Relaxed surfaces of Ag2GeCdS4 (I-4)

Miller indices refer to the conventional cell with roughly a = 5.8 Å, c = 10.9 Å. A slab's termination, or an adsorbate's site, needn't be the most stable one. Unless it was free, the lattice is the bulk crystal's, which may come from another functional.

A (101) slab (6 Ag, 3 Cd, 3 Ge and 12 S atoms), relaxed in r2SCAN+rVV10 with the first 10 atoms held:
24
Lattice="5.7685 0 0 -2.8842 6.1711 0 0 0 28.8899" pbc="T T F"
S 1.296 5.326 11.491
Ag 2.884 3.475 12.3
S 1.304 1.62 13.116
Ag 0 5.887 13.575
S -1.296 3.849 14.285
Ge 0 2.127 14.849
S 4.464 0.409 15.407
Cd 2.884 4.539 16.124
S 1.296 2.63 16.59
Ag 2.884 0.779 17.399
S 0.881 4.31 7.745
Ag 2.776 5.661 8.143
Ag 2.572 2.87 8.83
S 1.689 0.543 9.233
Ge 0.018 4.868 9.723
S -1.29 3.149 10.307
Cd -0.025 1.088 11.101
S -1.55 5.074 18.164
Ag 0.221 3.383 18.854
S 4.638 1.259 19.174
Ge 2.981 5.691 19.969
Cd 2.667 1.842 20.567
S 1.645 4.096 20.711
S 1.35 0.082 21.633

A (110) slab (12 Ag, 6 Cd, 6 Ge and 24 S atoms), relaxed in r2SCAN+rVV10:
48
Lattice="8.1578 0 0 0 10.9112 0 0 0 26.6367" pbc="T T F"
S 0.055 4.382 7.24
S 4.362 9.774 7.309
Ag 2.982 8.044 8.052
Cd 1.275 2.641 8.2
S 6.535 7.036 8.808
S 5.742 1.558 9.039
Ge 8.115 5.552 9.113
Ge 4.161 10.88 9.138
S 2.03 0.786 9.437
S 2.02 6.435 9.446
Ag 4.65 5.811 9.724
Ag 7.463 0.096 9.908
S 8.062 4.235 10.973
Ag 6.064 7.994 11.062
S 4.241 9.758 11.114
Ag 1.893 2.68 11.189
Cd 2.232 8.237 11.236
Cd 6.088 2.651 11.305
S 4.005 4.123 11.435
S 0.018 9.448 11.64
Ag 0.029 5.47 13.22
S 5.866 6.683 13.247
S 1.826 1.278 13.316
Ge 4.032 5.4 13.269
S 2.253 6.734 13.32
Ag 4.05 0.015 13.417
S 6.371 1.227 13.39
Ge 0.047 10.856 13.368
S 4.061 3.993 14.997
S 0.074 9.579 15.201
Cd 6.148 8.107 15.332
Cd 1.847 2.782 15.4
Ag 2.186 8.136 15.448
S 7.996 4.302 15.522
Ag 6.173 2.539 15.575
S 4.175 9.69 15.664
Ag 4.773 5.551 16.729
Ag 7.587 0.356 16.913
S 2.059 0.979 17.19
S 2.049 6.242 17.2
Ge 4.122 0.096 17.524
Ge 8.075 5.424 17.498
S 6.494 7.014 17.597
S 5.701 1.58 17.829
Cd 2.804 8.097 18.436
Ag 1.097 2.589 18.585
S 7.875 4.318 19.327
S 4.024 9.838 19.397

A (101) slab (12 Ag, 6 Cd, 6 Ge and 24 S atoms), relaxed in r2SCAN+rVV10 with the first 22 atoms held:
48
Lattice="6.8118 0 0 -1.927 10.4517 0 0 0 29.699" pbc="T T F"
S -0.093 1.797 11.491
S 2.349 7.023 11.491
Ag 4.369 1.142 12.3
Ag 0 6.367 12.3
S 3.358 3.358 13.116
S -1.011 8.584 13.116
Ag 0.963 2.733 13.575
Ag 3.406 7.959 13.575
S -0.334 4.77 14.285
S 2.108 9.996 14.285
Ge 4.369 4.325 14.849
Ge 0 9.551 14.849
S 0.923 1.008 15.407
S 3.365 6.234 15.407
Cd 5.333 0.691 16.124
Cd 0.963 5.917 16.124
S 4.276 2.938 16.59
S -0.093 8.164 16.59
Ag 1.927 2.283 17.399
Ag 4.369 7.509 17.399
S 0.916 4.5 18.216
S 3.358 9.726 18.216
S 1.506 7.677 7.82
S 5.677 2.589 7.881
Ag 6.143 0.307 8.223
Ag -0.368 6.737 8.948
Ag 3.595 1.801 9.046
S 1.978 3.685 9.024
S 4.581 8.629 9.187
Ge 2.381 8.334 9.645
Ge -0.063 3.198 9.707
S 1.425 10.252 10.424
S 5.695 5.03 10.47
Cd 3.216 4.742 10.89
Cd -1.02 9.99 10.93
Ag 5.39 3.676 18.69
Ag 1.068 8.803 18.728
S 1.691 0.527 19.245
S 3.973 5.768 19.26
Ge 6.369 0.334 19.885
Ge 1.9 5.298 20.017
Cd 3.017 2.176 20.515
Cd 5.107 7.415 20.599
S 5.492 2.18 20.692
S 0.779 7.154 20.672
Ag 2.43 8.632 21.421
S 1.959 4.014 21.748
S 4.584 9.525 21.773

A (112) slab (8 Ag, 4 Cd, 4 Ge and 16 S atoms), relaxed in r2SCAN+rVV10 with the first 12 atoms held:
32
Lattice="6.8118 0 0 0 8.1578 0 0 0 27.1841" pbc="T T F"
Ag 1.927 0 11.225
Ag 5.333 2.039 11.225
Ge 1.927 4.079 11.225
Cd 5.333 6.118 11.225
S 1.834 4.085 13.45
S 5.292 1.838 13.734
S 5.285 6.32 13.743
S 1.593 8.152 13.773
Ge 6.296 0 14.492
Cd 2.89 2.039 14.492
Ag 6.296 4.079 14.492
Ag 2.89 6.118 14.492
S 3.631 6.497 6.877
S 6.666 0.026 7.117
S 3.668 1.964 7.124
Ge 4.585 0.056 7.905
Ag 3.884 4.354 8.023
Cd 1.46 1.597 8.123
Ag 1.518 6.572 8.127
S 4.316 0.003 10.152
S 0.906 5.889 10.42
S 0.899 2.259 10.464
S 4.034 4.066 10.544
S 6.208 0.005 16.724
S 2.838 2.135 17.017
S 5.72 4.05 17.011
S 2.757 5.776 17.005
Ag 0.451 2.233 17.219
Ag 3.72 8 17.183
Cd 0.364 5.949 17.346
Ge 3.706 3.972 18.1
S 3.595 3.975 20.138

A (211) slab (10 Ag, 5 Cd, 5 Ge and 20 S atoms), relaxed in r2SCAN+rVV10 with the first 14 atoms held:
40
Lattice="6.8118 0 0 -0.5155 10.6153 0 0 0 26.5959" pbc="T T F"
S 5.374 3.009 11.071
Ge 6.296 9.048 11.593
S 4.188 9.714 11.864
Ag 5.333 5.248 12.221
S 2.938 5.862 12.694
Ag 4.369 1.449 12.849
S 2.02 2.408 13.254
Cd 2.89 8.264 13.476
S 0.489 9.041 13.582
Ge 1.927 4.465 14.104
S -0.181 5.131 14.375
Ag 0.963 0.665 14.732
S 5.38 1.279 15.205
Ag 6.296 7.481 15.359
S 5.216 4.534 7.612
S 4.157 1.125 7.963
Ag 0.659 4.367 8.247
S 2.597 7.651 8.21
Ag 6.195 0.298 8.82
Cd 4.668 6.676 8.872
Ge 4.37 3.022 9.03
Ag 3.155 9.681 9.476
S 2.41 3.857 9.713
Ag 2.055 6.505 10.325
S 0.678 10.384 10.259
S 6.362 7.007 10.726
Cd 0.946 2.215 10.938
S 3.936 8.467 15.801
Cd 5.378 3.624 15.974
S 2.989 4.499 16.089
Ge 3.868 10.54 16.687
S 2.232 0.52 16.987
Ag 1.494 2.895 17.302
Ag 3.44 6.575 17.489
S 0.814 7.101 17.621
Cd 0.041 9.447 17.855
S 6.242 3.725 18.409
S 5.384 0.006 18.614
Ge 6.05 5.882 18.557
S 4.542 6.774 19.694
